Relaxed point defects in Zn6Mg4Al5NaLi4Te20 (I-4)

Each is one defect in a periodic cell, named by the atoms that it adds and removes. Nearby atoms may have rearranged, and its site needn't be the most stable one. Unless it was free, the lattice is the bulk crystal's, which may come from another functional.

Al in place of one Te atom (Al11Li8Mg8Na2Te39Zn12, charge -1), relaxed in r2SCAN:
80
Lattice="0 0 12.3739 14.0708 0 0 0 14.0708 0" pbc="T T T"
Mg 2.779 5.619 0.106
Al 7.12 7.065 0.095
Al 1.403 9.939 0.121
Mg 5.638 11.307 0.057
Te 6.131 2.239 1.445
Te 2.131 0.697 1.501
Te 7.987 11.901 1.469
Te 11.944 13.409 1.462
Te 10.611 3.46 1.571
Te 0.497 4.901 1.573
Te 5.069 6.343 1.592
Te 9.151 7.697 1.618
Te 13.408 9.196 1.57
Te 3.42 10.641 1.654
Zn 13.964 7.047 3.017
Zn 8.537 9.842 3.04
Zn 11.299 1.376 3.063
Li 1.423 2.823 3.097
Zn 5.637 4.268 3.147
Li 4.235 8.455 3.13
Li 12.633 11.315 3.087
Zn 2.741 12.723 3.115
Na 6.972 0.002 3.156
Li 9.835 5.571 3.167
Te 2.008 7.551 4.455
Te 6.486 9.2 4.524
Te 13.381 1.96 4.596
Te 3.544 3.612 4.612
Te 11.946 6.469 4.637
Te 10.55 10.502 4.628
Te 0.678 12.058 4.629
Te 9.266 0.9 4.734
Te 7.683 4.936 4.701
Te 4.73 13.175 4.811
Mg 12.608 4.188 6.133
Mg 1.461 9.756 6.055
Al 5.641 11.081 6.133
Al 8.412 2.92 6.213
Al 2.884 5.696 6.188
Al 11.243 8.488 6.186
Mg 9.826 12.679 6.24
Al 0 14.055 6.201
Mg 4.18 1.446 6.261
Zn 6.892 7.099 6.324
Al 4.716 7.006 7.447
Te 0.834 4.667 7.584
Te 3.819 9.866 7.621
Te 9.205 7.764 7.671
Te 13.277 9.282 7.662
Te 7.549 12.002 7.739
Te 2.007 0.553 7.816
Te 6.398 2.242 7.805
Te 10.414 3.589 7.78
Te 12.07 13.392 7.774
Zn 6.971 0.061 9.246
Zn 9.791 5.717 9.239
Na 0.155 6.973 9.234
Li 8.422 9.86 9.238
Li 2.909 12.282 9.167
Li 11.244 1.447 9.266
Zn 1.369 2.705 9.261
Li 5.505 4.583 9.267
Zn 12.729 11.314 9.283
Zn 4.56 7.639 9.785
Te 9.111 0.602 10.749
Te 10.603 10.668 10.72
Te 13.378 2.112 10.846
Te 3.432 3.457 10.762
Te 7.719 5.111 10.796
Te 11.871 6.153 10.836
Te 4.896 13.471 10.777
Te 0.719 11.929 10.863
Te 6.438 9.083 10.97
Te 2.229 7.938 11.056
Al 4.138 1.436 12.299
Mg 8.404 2.838 12.303
Mg 11.261 8.446 12.32
Al 9.929 12.679 12.275
Zn 0.025 0.004 12.35
Al 12.612 4.144 12.371

Al in place of one Te atom (Al11Li8Mg8Na2Te39Zn12, charge -3), relaxed in r2SCAN:
80
Lattice="0 0 12.3739 14.0708 0 0 0 14.0708 0" pbc="T T T"
Al 12.657 4.194 0.015
Al 7.025 7.098 0.003
Mg 11.214 8.448 0.005
Mg 5.631 11.25 0.008
Al 1.375 9.93 0.09
Te 6.134 2.267 1.38
Te 2.102 0.669 1.504
Te 0.584 4.998 1.515
Te 7.948 11.861 1.492
Te 11.939 13.399 1.478
Te 10.68 3.475 1.607
Te 5.046 6.361 1.581
Te 9.033 7.738 1.602
Te 13.399 9.193 1.585
Te 3.397 10.642 1.632
Li 1.4 2.847 3.004
Na 7.022 0.071 3.081
Zn 11.333 1.367 3.079
Zn 5.629 4.236 3.106
Li 9.825 5.614 3.131
Zn 0.002 7.096 3.096
Li 12.608 11.296 3.107
Zn 2.745 12.715 3.118
Li 4.21 8.472 3.15
Zn 8.363 9.806 3.156
Te 3.506 3.599 4.501
Te 13.4 1.994 4.595
Te 7.707 4.834 4.628
Te 11.964 6.473 4.609
Te 2.076 7.588 4.594
Te 10.509 10.446 4.62
Te 0.661 12.077 4.623
Te 9.321 0.83 4.723
Te 6.351 9.176 4.702
Te 4.772 13.259 4.722
Mg 1.503 9.825 6.129
Al 0.014 0.009 6.192
Mg 4.178 1.516 6.188
Al 8.436 2.864 6.168
Mg 12.614 4.217 6.154
Al 11.233 8.455 6.212
Al 5.57 11.193 6.173
Mg 9.858 12.62 6.243
Al 3.13 5.655 6.289
Zn 6.619 6.818 6.493
Te 0.825 4.746 7.552
Te 9.181 7.71 7.632
Te 6.473 2.032 7.73
Te 13.271 9.293 7.668
Te 7.609 11.904 7.736
Te 1.998 0.683 7.775
Te 10.412 3.569 7.768
Te 3.634 10.519 7.781
Te 12.082 13.405 7.773
Al 4.896 6.014 8.014
Zn 4.366 8.131 9.035
Zn 1.356 2.827 9.222
Zn 9.785 5.723 9.225
Zn 7.041 14.01 9.227
Li 11.258 1.455 9.288
Na 0.159 6.995 9.274
Li 8.441 9.767 9.258
Zn 12.722 11.312 9.287
Li 2.836 12.627 9.28
Li 5.75 3.999 9.407
Te 3.461 3.449 10.731
Te 10.597 10.662 10.743
Te 9.131 0.584 10.782
Te 7.777 5.077 10.84
Te 6.349 9.081 10.837
Te 4.94 13.493 10.807
Te 13.397 2.154 10.858
Te 11.854 6.18 10.86
Te 2.293 8.066 10.944
Te 0.68 11.964 10.876
Al 4.098 1.449 12.294
Mg 8.472 2.85 12.341
Mg 2.85 5.724 12.321
Al 9.906 12.654 12.316
Zn -0.001 0.02 12.351

Al in place of one Te atom (Al11Li8Mg8Na2Te39Zn12, charge +2, atomic moments summing to 0.4 μB), relaxed in r2SCAN:
80
Lattice="0 0 12.3739 14.0708 0 0 0 14.0708 0" pbc="T T T"
Al 7.013 6.981 0.012
Al 9.916 12.629 0.024
Zn 0.047 0.091 0.09
Mg 11.305 8.308 0.064
Al 1.457 9.826 0.068
Te 6.156 2.267 1.493
Te 7.932 11.809 1.526
Te 11.96 13.406 1.521
Te 2.173 0.721 1.559
Te 10.667 3.489 1.575
Te 0.567 4.915 1.565
Te 4.983 6.361 1.558
Te 9.05 7.623 1.574
Te 13.505 9.115 1.597
Te 3.475 10.513 1.597
Zn 8.358 9.686 3.009
Li 12.64 11.253 3.017
Zn 2.862 12.666 2.958
Na 7.011 0.018 3.142
Zn 11.33 1.412 3.068
Li 1.417 2.837 3.13
Zn 5.609 4.301 3.109
Zn 14.065 6.999 3.098
Li 9.84 5.556 3.178
Li 4.26 8.412 3.186
Te 0.714 12.061 4.533
Te 3.549 3.607 4.632
Te 2.083 7.564 4.649
Te 10.535 10.411 4.617
Te 9.323 0.886 4.731
Te 13.386 1.974 4.659
Te 7.684 4.875 4.699
Te 11.984 6.424 4.67
Te 6.417 9.138 4.727
Te 4.751 13.15 4.748
Mg 1.668 9.908 6.05
Al 0.131 14.067 6.141
Mg 4.225 1.408 6.229
Al 8.452 2.863 6.248
Mg 12.689 4.193 6.241
Al 2.848 5.573 6.219
Zn 6.988 6.958 6.221
Al 11.069 8.332 6.224
Al 5.626 11.168 6.238
Mg 9.695 12.632 6.164
Al 12.854 10.317 6.547
Te 12.219 12.856 7.594
Te 4.872 6.342 7.732
Te 1.984 0.73 7.8
Te 6.464 2.07 7.776
Te 10.465 3.508 7.812
Te 0.829 4.928 7.78
Te 9.102 7.619 7.773
Te 3.657 10.497 7.847
Te 7.594 11.946 7.802
Na 13.768 7.617 8.697
Li 11.26 1.336 9.276
Zn 1.352 2.835 9.326
Li 5.621 4.202 9.266
Zn 4.231 8.361 9.338
Li 8.426 9.8 9.258
Li 2.887 12.699 9.266
Zn 7.028 14.069 9.317
Zn 9.819 5.575 9.352
Zn 12.675 11.673 9.92
Te 9.17 0.514 10.809
Te 3.464 3.437 10.775
Te 7.721 4.99 10.822
Te 11.966 6.176 10.774
Te 2.031 7.9 10.755
Te 6.335 8.985 10.819
Te 10.588 10.564 10.849
Te 13.384 2.099 10.856
Te 4.95 13.501 10.856
Te 0.853 12.003 11.004
Al 4.179 1.465 12.35
Mg 2.758 5.664 12.34
Mg 5.656 11.227 12.344
Mg 8.457 2.78 12.362
Al 12.658 4.174 12.365

Al in place of one Te atom (Al11Li8Mg8Na2Te39Zn12, charge +4, atomic moments summing to 0.4 μB), loosely relaxed in r2SCAN:
80
Lattice="0 0 12.3739 14.0708 0 0 0 14.0708 0" pbc="T T T"
Mg 8.428 2.709 0.011
Al 1.441 9.913 0.04
Mg 5.626 11.256 0.029
Al 9.896 12.621 -0.001
Zn 0.001 14.01 0.028
Al 12.631 4.078 0.051
Al 6.955 7.069 0.072
Mg 11.255 8.459 0.064
Te 2.168 0.57 1.463
Te 6.164 2.095 1.508
Te 7.898 11.889 1.537
Te 11.936 13.348 1.525
Te 10.627 3.45 1.591
Te 0.592 4.785 1.607
Te 4.932 6.421 1.618
Te 8.998 7.73 1.574
Te 13.481 9.163 1.6
Te 3.428 10.53 1.622
Zn 0.443 7.102 2.68
Zn 5.307 4.158 2.766
Li 9.758 5.594 2.948
Zn 11.444 1.402 2.993
Li 1.601 2.627 3.039
Zn 8.378 9.811 3.073
Zn 2.769 12.623 3.074
Li 4.062 8.445 3.248
Li 12.625 11.262 3.171
Na 7.264 0.051 3.361
Te 13.531 1.896 4.524
Te 7.533 4.974 4.607
Te 6.299 9.215 4.643
Te 10.442 10.421 4.621
Te 0.693 12.05 4.606
Te 3.618 3.561 4.656
Te 4.815 13.166 4.682
Te 11.728 6.292 4.834
Te 1.94 7.496 4.766
Te 9.578 1.052 4.922
Mg 13.781 4.448 5.387
Al 8.254 2.87 6.111
Zn 6.708 7.161 6.149
Al 9.671 5.324 6.166
Al 11.212 8.559 6.243
Mg 1.36 9.887 6.193
Al 5.551 11.208 6.24
Al 0.086 14.026 6.211
Mg 4.259 1.311 6.252
Al 2.954 5.534 6.253
Mg 9.893 12.636 6.298
Te 1.001 4.679 7.744
Te 9.14 7.433 7.688
Te 13.15 9.329 7.725
Te 7.611 11.923 7.724
Te 2.06 0.593 7.801
Te 6.516 2.091 7.829
Te 4.887 6.36 7.802
Te 3.58 10.452 7.79
Te 12.122 13.41 7.766
Na 0.063 7.026 9.137
Li 5.569 4.183 9.265
Li 2.821 12.562 9.332
Zn 7.088 13.969 9.31
Li 11.351 1.307 9.392
Zn 1.456 2.594 9.361
Zn 4.222 8.453 9.359
Li 8.391 9.954 9.389
Zn 12.669 11.381 9.365
Zn 9.658 6.01 9.939
Te 9.167 0.551 10.792
Te 3.501 3.369 10.816
Te 6.332 9.018 10.831
Te 10.598 10.626 10.804
Te 4.963 13.434 10.767
Te 13.422 2.097 10.897
Te 7.583 4.983 10.933
Te 11.969 6.16 10.926
Te 2.189 7.879 10.932
Te 0.677 11.915 10.886
Al 4.178 1.318 12.314
Mg 2.798 5.576 12.361

Al in place of one Te atom (Al11Li8Mg8Na2Te39Zn12, charge -2, atomic moments summing to 0.3 μB), relaxed in r2SCAN:
80
Lattice="0 0 12.3739 14.0708 0 0 0 14.0708 0" pbc="T T T"
Al 12.645 4.181 0.013
Mg 2.824 5.688 0.016
Al 7.042 7.091 0.023
Mg 11.241 8.45 0.016
Mg 5.631 11.29 0.032
Al 1.39 9.94 0.103
Te 6.133 2.277 1.389
Te 2.123 0.684 1.485
Te 0.557 4.969 1.545
Te 7.949 11.864 1.505
Te 11.935 13.397 1.475
Te 10.646 3.467 1.572
Te 5.049 6.363 1.592
Te 9.053 7.726 1.602
Te 13.429 9.188 1.602
Te 3.412 10.628 1.643
Li 1.394 2.824 3.015
Na 7.004 0.069 3.093
Zn 11.311 1.37 3.06
Zn 5.634 4.256 3.116
Li 9.862 5.608 3.108
Zn 0.004 7.083 3.103
Zn 8.384 9.797 3.145
Li 12.618 11.301 3.107
Zn 2.75 12.716 3.107
Li 4.224 8.462 3.171
Te 3.521 3.546 4.511
Te 13.387 1.972 4.58
Te 7.745 4.84 4.612
Te 11.967 6.47 4.614
Te 2.083 7.548 4.606
Te 10.512 10.454 4.614
Te 0.68 12.061 4.623
Te 9.308 0.839 4.726
Te 6.39 9.139 4.708
Te 4.783 13.193 4.732
Mg 12.595 4.188 6.128
Mg 1.515 9.809 6.143
Mg 4.187 1.432 6.189
Al 8.44 2.864 6.179
Al 3.01 5.551 6.248
Al 11.247 8.466 6.19
Al 5.582 11.142 6.207
Mg 9.852 12.627 6.242
Al 0.004 14.062 6.186
Zn 6.873 6.815 6.414
Te 0.803 4.706 7.569
Te 6.441 2.103 7.736
Al 4.866 6.397 7.713
Te 9.216 7.723 7.656
Te 13.267 9.299 7.662
Te 1.993 0.656 7.773
Te 10.411 3.567 7.778
Te 3.654 10.448 7.817
Te 7.593 11.954 7.751
Te 12.077 13.399 7.774
Zn 1.346 2.777 9.242
Zn 9.797 5.713 9.242
Na 0.14 6.995 9.247
Li 8.44 9.807 9.25
Zn 7.017 14.065 9.24
Li 11.249 1.441 9.288
Li 5.637 4.223 9.272
Zn 4.384 8.141 9.3
Zn 12.715 11.314 9.294
Li 2.829 12.591 9.264
Te 3.436 3.467 10.737
Te 9.123 0.582 10.781
Te 7.727 5.103 10.791
Te 10.599 10.653 10.752
Te 4.923 13.5 10.795
Te 13.382 2.14 10.863
Te 11.858 6.178 10.866
Te 6.374 9.104 10.882
Te 0.684 11.953 10.881
Te 2.255 8.012 10.984
Al 4.123 1.458 12.284
Mg 8.439 2.86 12.297
Al 9.902 12.649 12.316
Zn 0 0.012 12.353

Al in place of one Na atom (Al11Li8Mg8NaTe40Zn12, charge +1, atomic moments summing to 0.5 μB), relaxed in r2SCAN:
80
Lattice="0 0 12.3739 14.0708 0 0 0 14.0708 0" pbc="T T T"
Al 12.678 4.137 0.045
Mg 2.825 5.594 0.028
Mg 11.243 8.469 0.027
Al 1.39 9.927 0.044
Zn 14.069 14.069 0.019
Te 2.13 0.667 1.507
Te 6.142 2.268 1.473
Te 7.931 11.794 1.483
Te 11.937 13.399 1.507
Te 10.658 3.485 1.579
Te 0.587 4.936 1.574
Te 5.027 6.376 1.56
Te 9.041 7.686 1.561
Te 13.481 9.13 1.573
Te 3.411 10.58 1.575
Na 7.037 0 3.097
Zn 11.342 1.404 3.079
Li 1.44 2.804 3.069
Zn 5.63 4.302 3.103
Li 9.84 5.597 3.118
Zn -0.001 7.034 3.093
Li 4.233 8.468 3.113
Zn 8.443 9.757 3.109
Li 12.633 11.265 3.068
Zn 2.726 12.661 3.074
Te 13.418 2.005 4.617
Te 3.551 3.621 4.607
Te 11.974 6.446 4.616
Te 2.098 7.62 4.611
Te 10.524 10.443 4.608
Te 0.652 12.062 4.618
Te 9.313 0.889 4.715
Te 7.704 4.9 4.677
Te 6.365 9.163 4.677
Te 4.759 13.171 4.705
Al 2.894 5.638 6.14
Al 11.175 8.426 6.144
Al 0.001 -0.001 6.191
Mg 4.227 1.403 6.211
Al 8.462 2.871 6.214
Mg 12.633 4.202 6.155
Zn 7.033 7.03 6.165
Mg 1.433 9.862 6.152
Al 5.604 11.191 6.212
Mg 9.846 12.656 6.218
Te 6.467 2.095 7.75
Te 0.864 4.848 7.709
Te 4.908 6.343 7.689
Te 9.157 7.72 7.69
Te 13.201 9.22 7.713
Te 7.596 11.972 7.747
Te 1.987 0.719 7.761
Te 10.462 3.549 7.79
Te 3.601 10.516 7.79
Te 12.085 13.35 7.761
Zn 9.788 5.656 9.214
Zn 4.279 8.409 9.213
Li 11.253 1.384 9.296
Zn 1.377 2.743 9.344
Li 5.653 4.215 9.264
Al 0.004 7.034 9.266
Li 8.417 9.852 9.26
Zn 12.687 11.327 9.349
Li 2.817 12.683 9.297
Zn 7.035 14.069 9.279
Te 9.134 0.563 10.807
Te 3.483 3.424 10.766
Te 7.763 5.048 10.798
Te 11.907 6.17 10.84
Te 2.168 7.895 10.849
Te 6.307 9.019 10.794
Te 10.583 10.641 10.769
Te 4.938 13.5 10.808
Te 13.381 2.123 10.87
Te 0.687 11.945 10.87
Al 4.159 1.422 12.343
Mg 8.445 2.806 12.344
Mg 5.63 11.259 12.348
Al 9.908 12.642 12.347
Al 7.034 7.034 12.363

Al in place of one Li atom (Al11Li7Mg8Na2Te40Zn12, charge +2), relaxed in r2SCAN:
80
Lattice="0 0 12.3739 14.0708 0 0 0 14.0708 0" pbc="T T T"
Al 12.635 4.148 0.021
Al 6.973 7.083 0.023
Zn 0 14.057 0
Mg 2.786 5.702 0.05
Mg 11.253 8.454 0.053
Al 1.418 9.936 0.055
Te 2.148 0.71 1.477
Te 6.167 2.274 1.471
Te 0.569 4.926 1.548
Te 7.93 11.786 1.474
Te 11.942 13.4 1.512
Te 10.639 3.455 1.585
Te 5.006 6.374 1.59
Te 9.008 7.663 1.56
Te 13.508 9.123 1.585
Te 3.426 10.621 1.601
Zn 11.315 1.384 3.086
Li 1.418 2.813 3.057
Zn 5.645 4.306 3.107
Li 9.88 5.599 3.105
Zn 0.021 7.025 3.097
Li 4.21 8.49 3.128
Zn 8.402 9.742 3.107
Li 12.635 11.251 3.065
Zn 2.749 12.712 3.072
Na 7.039 14.05 3.078
Te 13.401 1.99 4.595
Te 3.579 3.577 4.583
Te 11.98 6.471 4.611
Te 2.131 7.572 4.643
Te 10.478 10.464 4.573
Te 0.677 12.07 4.583
Te 9.256 0.912 4.735
Te 7.715 4.929 4.664
Te 6.342 9.15 4.707
Te 4.788 13.178 4.722
Mg 12.665 4.214 6.115
Al 2.826 5.531 6.137
Al 11.22 8.489 6.128
Mg 1.391 9.845 6.138
Mg 4.147 1.368 6.198
Al 8.517 2.945 6.196
Zn 7.138 7.056 6.159
Al 5.598 11.188 6.235
Mg 9.861 12.671 6.211
Al 14.052 14.049 6.164
Te 0.859 4.785 7.675
Te 4.924 6.31 7.736
Te 9.183 7.759 7.694
Te 13.187 9.302 7.653
Te 7.588 12.035 7.744
Te 1.989 0.614 7.768
Te 6.439 2.161 7.804
Te 10.48 3.567 7.79
Te 3.612 10.435 7.775
Te 12.069 13.404 7.762
Zn 1.352 2.708 9.192
Zn 9.819 5.683 9.167
Li 8.484 9.917 9.244
Li 11.306 1.426 9.313
Al 5.613 4.233 9.252
Na 13.993 7.037 9.306
Zn 12.687 11.335 9.29
Li 2.804 12.575 9.299
Zn 4.271 8.451 9.366
Zn 7.049 14.033 9.38
Te 3.521 3.459 10.717
Te 7.66 5.014 10.741
Te 9.173 0.55 10.8
Te 6.389 9.046 10.778
Te 10.62 10.633 10.78
Te 4.918 13.486 10.799
Te 13.452 2.142 10.869
Te 11.728 6.133 10.925
Te 2.212 7.933 10.9
Te 0.673 11.942 10.874
Al 4.213 1.392 12.359
Mg 8.468 2.734 12.358
Mg 5.633 11.251 12.368
Al 9.931 12.608 12.356

Al in place of one Li atom (Al11Li7Mg8Na2Te40Zn12, charge +1, atomic moments summing to 0.5 μB), relaxed in r2SCAN:
80
Lattice="0 0 12.3739 14.0708 0 0 0 14.0708 0" pbc="T T T"
Al 4.143 1.369 0.049
Al 12.628 4.144 0.028
Al 7 7.064 0.009
Mg 11.254 8.449 0.038
Al 1.432 9.92 0.041
Mg 2.774 5.678 0.087
Te 2.106 0.643 1.546
Te 6.15 2.263 1.478
Te 7.932 11.815 1.452
Te 11.953 13.377 1.49
Te 10.638 3.444 1.59
Te 0.543 4.928 1.58
Te 5.027 6.369 1.588
Te 9.02 7.685 1.566
Te 13.507 9.127 1.569
Te 3.429 10.606 1.6
Zn 11.357 1.362 3.063
Li 1.433 2.811 3.065
Zn 5.66 4.298 3.108
Li 9.872 5.595 3.102
Zn 14.066 7.034 3.101
Li 4.215 8.477 3.121
Zn 8.425 9.786 3.081
Li 12.639 11.246 3.062
Zn 2.721 12.659 3.113
Na 7.042 14.061 3.091
Te 13.418 1.989 4.604
Te 3.586 3.597 4.588
Te 11.969 6.468 4.623
Te 2.11 7.59 4.622
Te 10.494 10.466 4.577
Te 0.652 12.045 4.626
Te 9.316 0.882 4.694
Te 7.726 4.914 4.665
Te 6.359 9.198 4.654
Te 4.775 13.187 4.72
Mg 12.689 4.217 6.135
Al 2.862 5.58 6.132
Zn 7.122 7.092 6.108
Al 11.207 8.482 6.139
Mg 4.188 1.392 6.212
Al 8.531 2.894 6.168
Mg 1.4 9.832 6.165
Al 5.606 11.2 6.222
Mg 9.863 12.667 6.215
Al 14.065 14.057 6.184
Te 4.939 6.45 7.617
Te 6.509 2.106 7.735
Te 0.901 4.78 7.676
Te 9.17 7.751 7.685
Te 13.181 9.29 7.662
Te 7.598 12.003 7.749
Te 2.001 0.642 7.773
Te 10.483 3.574 7.771
Te 3.612 10.488 7.778
Te 12.073 13.404 7.771
Al 5.502 4.234 9.231
Zn 9.797 5.674 9.19
Li 11.275 1.434 9.296
Zn 1.35 2.709 9.257
Na 14.02 7.027 9.304
Zn 4.281 8.459 9.316
Li 8.477 9.892 9.251
Zn 12.695 11.33 9.289
Li 2.82 12.615 9.309
Zn 7.042 14.05 9.339
Te 9.158 0.568 10.794
Te 7.681 5.028 10.756
Te 6.381 9.044 10.783
Te 10.62 10.638 10.771
Te 4.923 13.505 10.819
Te 13.398 2.122 10.87
Te 3.371 3.382 10.9
Te 11.755 6.133 10.915
Te 2.242 7.919 10.898
Te 0.686 11.933 10.864
Al 9.93 12.63 12.331
Mg 8.445 2.767 12.353
Mg 5.63 11.256 12.353
Zn 0.006 14.05 12.365

Al in place of one Zn atom (Al11Li8Mg8Na2Te40Zn11, charge +1), loosely relaxed in r2SCAN:
80
Lattice="0 0 12.3739 14.0708 0 0 0 14.0708 0" pbc="T T T"
Al 12.635 4.154 0.023
Mg 2.762 5.616 0.025
Mg 11.265 8.439 0.022
Al 1.427 9.917 0.034
Te 2.117 0.669 1.513
Te 6.148 2.283 1.486
Te 7.928 11.808 1.463
Te 11.946 13.384 1.497
Te 10.653 3.456 1.603
Te 0.552 4.932 1.577
Te 5.035 6.359 1.595
Te 9.043 7.704 1.59
Te 13.5 9.137 1.566
Te 3.427 10.606 1.591
Li 1.424 2.811 3.05
Zn 11.359 1.371 3.072
Al 5.654 4.297 3.098
Li 9.873 5.603 3.095
Zn 14.048 7.04 3.087
Li 4.204 8.495 3.146
Zn 8.427 9.79 3.11
Li 12.636 11.251 3.066
Zn 2.724 12.668 3.083
Na 7.044 14.053 3.095
Te 13.42 2 4.606
Te 3.598 3.62 4.579
Te 11.962 6.47 4.623
Te 2.087 7.612 4.61
Te 10.496 10.468 4.59
Te 0.656 12.067 4.609
Te 9.309 0.878 4.701
Te 7.694 4.905 4.665
Te 6.354 9.179 4.676
Te 4.772 13.17 4.698
Mg 12.67 4.221 6.141
Mg 4.238 1.355 6.232
Al 8.472 2.833 6.22
Al 2.878 5.655 6.164
Zn 7.009 7.095 6.208
Al 11.19 8.476 6.152
Mg 1.392 9.858 6.165
Al 5.598 11.196 6.231
Mg 9.856 12.662 6.231
Al 14.069 14.066 6.188
Te 0.908 4.758 7.636
Te 4.91 6.359 7.699
Te 9.156 7.712 7.682
Te 13.172 9.293 7.665
Te 2.005 0.663 7.762
Te 6.466 2.103 7.752
Te 10.451 3.586 7.762
Te 3.604 10.497 7.791
Te 7.599 11.972 7.763
Te 12.073 13.412 7.772
Zn 7.039 0.001 9.283
Li 11.246 1.441 9.297
Zn 1.376 2.724 9.29
Li 5.6 4.215 9.256
Zn 9.775 5.658 9.26
Na 0.015 7.025 9.267
Zn 4.292 8.428 9.276
Li 8.47 9.85 9.261
Zn 12.689 11.335 9.292
Li 2.828 12.643 9.317
Te 9.131 0.569 10.811
Te 3.454 3.435 10.777
Te 7.697 5.032 10.79
Te 6.367 9.025 10.808
Te 10.614 10.641 10.774
Te 4.946 13.525 10.832
Te 13.388 2.13 10.862
Te 11.811 6.142 10.889
Te 2.269 7.918 10.915
Te 0.682 11.939 10.865
Al 4.099 1.435 12.335
Mg 8.491 2.832 12.325
Mg 5.632 11.257 12.349
Al 9.922 12.631 12.337
Al 7.081 7.037 12.363
Zn 14.061 14.064 12.358

Zn in place of one Na atom (Al20Li16Mg16Na3Te80Zn25, charge +1), relaxed in r2SCAN:
160
Lattice="0 14.0708 -12.3739 14.0708 0 -12.3739 -14.0708 0 -12.3739" pbc="T T T"
Te 0.658 12.082 -32.507
Mg 1.398 9.856 -30.963
Mg -4.222 12.665 -30.895
Te -0.891 9.297 -29.46
Te -6.468 11.965 -29.36
Te 3.597 10.513 -29.335
Te -2 13.41 -29.349
Zn 4.292 8.429 -27.858
Na 0 7.036 -27.841
Li -5.645 9.834 -27.848
Zn -1.394 11.328 -27.825
Li 2.798 12.68 -27.834
Te 6.374 9.035 -26.334
Te -3.478 10.633 -26.347
Te 0.674 11.937 -26.258
Te -9.128 13.512 -26.299
Te 4.929 13.504 -26.321
Te -2.261 6.145 -26.221
Te 2.262 7.927 -26.222
Mg -8.443 11.258 -24.773
Mg 5.63 11.256 -24.786
Al -4.165 12.622 -24.775
Al 9.913 12.651 -24.771
Zn -0.002 0.026 -24.736
Al -1.436 4.157 -24.717
Mg 2.82 5.638 -24.72
Mg -2.821 8.433 -24.719
Al 1.436 9.914 -24.718
Zn 0.002 14.045 -24.736
Te -6.145 11.789 -23.256
Te 7.925 11.803 -23.279
Te 2.137 0.679 -23.243
Te -3.429 3.459 -23.154
Te 0.574 4.93 -23.186
Te 5.046 6.377 -23.176
Te -5.048 7.694 -23.175
Te 9.064 7.688 -23.189
Te -0.574 9.142 -23.186
Te -10.68 10.566 -23.2
Te 3.429 10.613 -23.154
Te -2.137 13.392 -23.244
Te 11.946 13.401 -23.235
Zn -2.73 1.399 -21.657
Li 1.438 2.822 -21.677
Zn 0 7.037 -21.683
Zn 8.433 9.766 -21.65
Li -1.437 11.25 -21.677
Li 12.631 11.264 -21.667
Zn -11.351 12.668 -21.689
Zn 2.73 12.673 -21.657
Zn 5.633 4.316 -21.62
Li -4.228 5.596 -21.64
Li -9.857 8.473 -21.631
Li 4.228 8.475 -21.64
Zn -5.632 9.756 -21.62
Te 10.494 10.464 -20.154
Te -0.652 2.029 -20.118
Te 3.531 3.645 -20.108
Te -6.365 4.911 -20.072
Te 7.715 4.898 -20.064
Te -2.091 6.444 -20.14
Te -11.964 7.609 -20.122
Te 2.091 7.629 -20.14
Te -7.715 9.173 -20.065
Te 6.364 9.161 -20.071
Te -3.53 10.427 -20.109
Te 0.653 12.043 -20.118
Te -9.318 13.181 -20.052
Te -4.767 0.891 -20.029
Te 4.767 13.182 -20.028
Al -0.005 0.014 -18.552
Mg -1.424 4.228 -18.57
Al -11.192 5.6 -18.591
Al 2.868 5.672 -18.573
Zn -7.061 7.035 -18.572
Zn 7.061 7.038 -18.571
Al -2.868 8.4 -18.573
Al 11.192 8.471 -18.59
Mg 1.425 9.844 -18.569
Al 0.005 14.057 -18.552
Mg 4.222 1.407 -18.535
Al -5.616 2.879 -18.536
Al 8.484 2.87 -18.533
Al -8.485 11.201 -18.533
Al 5.616 11.194 -18.535
Mg -4.223 12.664 -18.535
Te -13.179 4.775 -17.087
Te -9.169 6.361 -17.05
Te 4.912 6.354 -17.058
Te -4.912 7.719 -17.059
Te 1.98 0.757 -16.981
Te -7.602 2.108 -16.987
Te 6.475 2.093 -17.009
Te -3.611 3.563 -16.96
Te 10.473 3.558 -16.961
Te 0.819 4.963 -16.958
Te 9.17 7.71 -17.05
Te -0.819 9.109 -16.959
Te 3.611 10.51 -16.959
Te -6.476 11.977 -17.009
Te -1.981 13.315 -16.981
Zn -7.034 0.001 -15.465
Zn 7.036 0 -15.469
Li 11.273 1.391 -15.459
Zn -12.677 2.745 -15.45
Li -8.425 4.238 -15.474
Li 5.615 4.205 -15.503
Zn 9.779 5.642 -15.483
Zn -4.241 5.675 -15.525
Zn 0 7.036 -15.468
Zn 4.242 8.399 -15.525
Li -5.614 9.866 -15.502
Li -2.829 1.421 -15.432
Zn 1.363 2.793 -15.409
Zn -1.363 11.279 -15.41
Li 2.83 12.651 -15.43
Te -10.593 3.439 -13.973
Te 3.474 3.424 -13.974
Te 7.696 5.035 -13.96
Te -6.277 5.056 -13.953
Te -2.072 6.217 -13.976
Te 2.072 7.854 -13.976
Te 6.278 9.016 -13.953
Te -3.473 10.647 -13.974
Te -4.941 0.561 -13.926
Te 9.142 0.567 -13.947
Te -0.682 2.123 -13.875
Te 13.397 2.135 -13.884
Te 0.682 11.948 -13.875
Al -9.906 1.45 -12.401
Al 4.158 1.419 -12.398
Mg -5.629 2.813 -12.4
Mg 8.441 2.813 -12.412
Al -1.364 4.167 -12.361
Mg 2.807 5.61 -12.365
Al -7.022 7.041 -12.382
Al 7.02 7.03 -12.382
Mg -2.808 8.46 -12.364
Al 1.363 9.903 -12.361
Te 2.125 0.671 -10.862
Te -7.926 2.282 -10.881
Te 6.146 2.268 -10.905
Te -3.392 3.505 -10.826
Te 0.592 4.943 -10.794
Te 5.005 6.383 -10.817
Te -0.593 9.127 -10.793
Na -7.036 0 -9.28
Na 7.036 0 -9.28
Zn -2.72 1.404 -9.315
Li 1.44 2.807 -9.293
Zn 5.637 4.306 -9.278
Li -4.214 5.598 -9.256
Zn 0 7.035 -9.25
Te -0.659 1.989 -7.759
Te 3.578 3.607 -7.78
Te -4.753 0.891 -7.679
Te -2.106 6.46 -7.746
Mg -1.398 4.214 -6.213
Mg 4.221 1.406 -6.147
Te 2 0.662 -4.599
